Relaxed structures: Y6CSe5

One point defect at a time was put into Y6CSe5: Se vacancy (site 2 of 3); C interstitial; Se interstitial. The perfect cell has 36 atoms. Its lattice was held, and the atoms relaxed.

Y6CSe5 (C2/m), relaxed in PBEsol:
{"group": "C2/m", "cell": {"a": 6.877, "b": 11.869, "c": 6.856, "beta": 109.4}, "sites": [["C", "2a", 0, 0, 0], ["Se", "2d", 0, 0.5, 0.5], ["Se", "4g", 0, 0.3347, 0], ["Se", "4h", 0, 0.1759, 0.5], ["Y", "4i", 0.2203, 0, 0.7704], ["Y", "8j", 0.2227, 0.1491, 0.2234]]}

A neutral Se vacancy (site 2 of 3) in Y6CSe5 (C2/m), 36-atom cell, relaxed in r2SCAN:
35
Lattice="-1.1814 -6.0128 -6.5479 -1.1814 6.0128 -6.5479 9.2596 0 -6.5652" pbc="T T T"
Y 4.846 -0.007 -18.173
Y 7.063 -4.235 -14.574
Y 3.489 -1.82 -14.555
Y 6.649 -0.007 -14.596
Y 3.533 1.752 -14.569
Y 7.097 4.226 -14.562
Se 8.074 -1.994 -13.082
C -2.351 -0.014 -13.083
C 4.586 -0.014 -13.12
Se 8.053 1.982 -13.1
Y 5.579 -1.787 -11.658
Y 2.464 -0.047 -11.649
Y -1.298 1.752 -11.634
Y 5.613 1.778 -11.646
Se 3.408 2.083 -9.874
Se 0.008 -3.93 -9.782
Se 6.929 -3.922 -9.836
Se 3.433 -2.086 -9.816
Se -0.025 0.014 -9.785
Se 6.929 -0.014 -9.836
Se -0.016 3.927 -9.839
Se 6.929 3.91 -9.836
Y 4.331 0.042 -8.055
Y 1.259 -1.777 -8.01
Y 1.267 1.867 -7.977
Y 0.952 5.966 -8.006
Se 2.299 -3.992 -6.554
Se 5.784 -1.994 -6.591
C 2.299 0.019 -6.554
Se 5.805 1.982 -6.572
Y 3.339 -1.777 -5.097
Y 0.267 0.042 -5.052
Y 3.331 1.867 -5.13
Y -0.072 4.193 -5.1
Se 4.623 0.014 -3.323

A neutral Se vacancy (site 2 of 3) in Y6CSe5 (C2/m), 36-atom cell, relaxed in PBEsol:
35
Lattice="-1.1695 -5.9347 -6.4651 -1.1695 5.9347 -6.4651 9.1455 0 -6.4783" pbc="T T T"
Y 4.763 0.005 -17.92
Y 6.962 -4.166 -14.391
Y 3.466 -1.788 -14.388
Y 6.581 0.005 -14.427
Y 3.491 1.755 -14.387
Y 6.982 4.167 -14.379
C 4.516 -0.018 -12.951
Se 7.972 -1.962 -12.926
C -2.317 -0.018 -12.918
Se 1.099 1.97 -12.935
Se 7.966 1.961 -12.929
Y -1.267 -1.788 -11.481
Y 5.531 -1.767 -11.504
Y 2.451 -0.029 -11.47
Y -1.293 1.755 -11.482
Y 5.552 1.769 -11.491
Se -0.004 -3.864 -9.671
Se 6.842 -3.843 -9.709
Se 3.39 -2.083 -9.704
Se -0.024 0.012 -9.672
Se 6.842 -0.006 -9.709
Se 3.372 2.071 -9.733
Se 6.842 3.849 -9.709
Se -0.022 3.851 -9.7
Y 4.29 0.018 -7.966
Y 1.24 -1.773 -7.914
Y 1.245 1.813 -7.892
Y 0.917 5.905 -7.934
Se 5.711 -1.962 -6.491
C 2.269 0.025 -6.469
Se 5.717 1.961 -6.489
Y 3.298 -1.773 -5.025
Y 0.247 0.018 -4.973
Y 3.293 1.813 -5.047
Se 4.562 0.012 -3.267

A neutral C interstitial in Y6CSe5 (C2/m), 36-atom cell, relaxed in r2SCAN:
{"group": "C2/m", "cell": {"a": 13.307, "b": 12.026, "c": 11.351, "beta": 115.11}, "sites": [["C", "4i", 0.0007, 0.5, 0.9396], ["C", "4i", 0.1646, 0, 0.3325], ["Se", "2d", 0, 0.5, 0.5], ["Se", "4g", 0, 0.1678, 0], ["Se", "4h", 0, 0.1748, 0.5], ["Se", "4i", 0.1694, 0, 0.8348], ["Se", "8j", 0.1672, 0.3326, 0.334], ["Se", "8j", 0.1717, 0.3218, 0.8346], ["Y", "4i", 0.0059, 0.5, 0.7508], ["Y", "4i", 0.1634, 0, 0.5542], ["Y", "4i", 0.1678, 0, 0.1114], ["Y", "8j", 0.0162, 0.1474, 0.26], ["Y", "8j", 0.1427, 0.3578, 0.0702], ["Y", "8j", 0.1866, 0.3526, 0.5931]]}

A neutral C interstitial in Y6CSe5 (C2/m), 36-atom cell, relaxed in PBEsol:
{"group": "C2/m", "cell": {"a": 13.14, "b": 11.869, "c": 11.207, "beta": 115.06}, "sites": [["C", "4i", 0.0008, 0.5, 0.9393], ["C", "4i", 0.1651, 0, 0.3329], ["Se", "2d", 0, 0.5, 0.5], ["Se", "4g", 0, 0.1672, 0], ["Se", "4h", 0, 0.1764, 0.5], ["Se", "4i", 0.169, 0, 0.8347], ["Se", "8j", 0.1672, 0.3335, 0.3336], ["Se", "8j", 0.1718, 0.3203, 0.835], ["Y", "4i", 0.0068, 0.5, 0.7494], ["Y", "4i", 0.1626, 0, 0.5554], ["Y", "4i", 0.1685, 0, 0.1103], ["Y", "8j", 0.0162, 0.1483, 0.2598], ["Y", "8j", 0.1433, 0.3568, 0.0706], ["Y", "8j", 0.1858, 0.3516, 0.5925]]}

A neutral Se interstitial in Y6CSe5 (C2/m), 36-atom cell, relaxed in r2SCAN:
37
Lattice="-1.1814 -6.0128 -6.5479 -1.1814 6.0128 -6.5479 9.2596 0 -6.5652" pbc="T T T"
Y 4.833 0 -18.16
Se 5.829 -1.964 -16.196
Se 5.829 1.964 -16.196
Y 7.189 0 -14.763
Y 3.394 -1.926 -14.722
Y 3.394 1.926 -14.722
Y 7.058 -4.244 -14.501
Y 7.058 4.244 -14.501
C 3.336 0 -13.623
Se 4.582 -3.989 -13.101
C -2.326 0 -13.099
Se 4.582 3.989 -13.101
Se 5.116 0 -12.861
Y -1.38 -1.755 -11.61
Y 2.4 0 -11.613
Y -1.38 1.755 -11.61
Y 5.933 -2.198 -11.373
Y 5.933 2.198 -11.373
Se 3.454 -2.054 -9.906
Se 0.104 0 -9.933
Se 3.454 2.054 -9.906
Se -0.04 -3.908 -9.819
Se 6.966 0 -9.804
Se -0.04 3.908 -9.819
Y 1.271 -1.751 -8.023
Y 4.375 0 -8.025
Y 1.271 1.751 -8.023
Se 2.19 -3.966 -6.56
C 2.315 0 -6.572
Se 2.19 3.966 -6.56
Se -1.1 -2.031 -6.512
Se -1.1 2.031 -6.512
Y 3.293 -1.772 -5.148
Y 0.271 0 -5.076
Y 3.293 1.772 -5.148
Se 4.557 0 -3.396
Y 2.023 0 -1.485

A neutral Se interstitial in Y6CSe5 (C2/m), 36-atom cell, relaxed in PBEsol:
37
Lattice="-1.1695 -5.9347 -6.4651 -1.1695 5.9347 -6.4651 9.1455 0 -6.4783" pbc="T T T"
Y 4.761 0 -17.909
Se 5.767 -1.954 -16.005
Se 5.767 1.954 -16.005
Y 7.073 0 -14.574
Y 3.376 -1.924 -14.532
Y 3.376 1.924 -14.532
Y 6.974 -4.177 -14.336
Y 6.974 4.177 -14.336
C 3.196 0 -13.475
Se 4.538 -3.952 -12.93
C -2.306 0 -12.924
Se 4.538 3.952 -12.93
Se 4.989 0 -12.738
Y -1.348 -1.745 -11.463
Y -1.348 1.745 -11.463
Y 2.36 0 -11.436
Y 5.838 -2.141 -11.227
Y 5.838 2.141 -11.227
Se 3.4 -2.04 -9.77
Se 0.094 0 -9.797
Se 3.4 2.04 -9.77
Se -0.031 -3.836 -9.693
Se 6.873 0 -9.675
Se -0.031 3.836 -9.693
Y 1.248 -1.743 -7.919
Y 4.326 0 -7.935
Y 1.248 1.743 -7.919
Se 2.174 -3.913 -6.472
C 2.278 0 -6.485
Se 2.174 3.913 -6.472
Se -1.095 -1.995 -6.425
Se -1.095 1.995 -6.425
Y 3.265 -1.755 -5.071
Y 3.265 1.755 -5.071
Y 0.258 0 -4.975
Se 4.518 0 -3.344
Y 2.024 0 -1.479
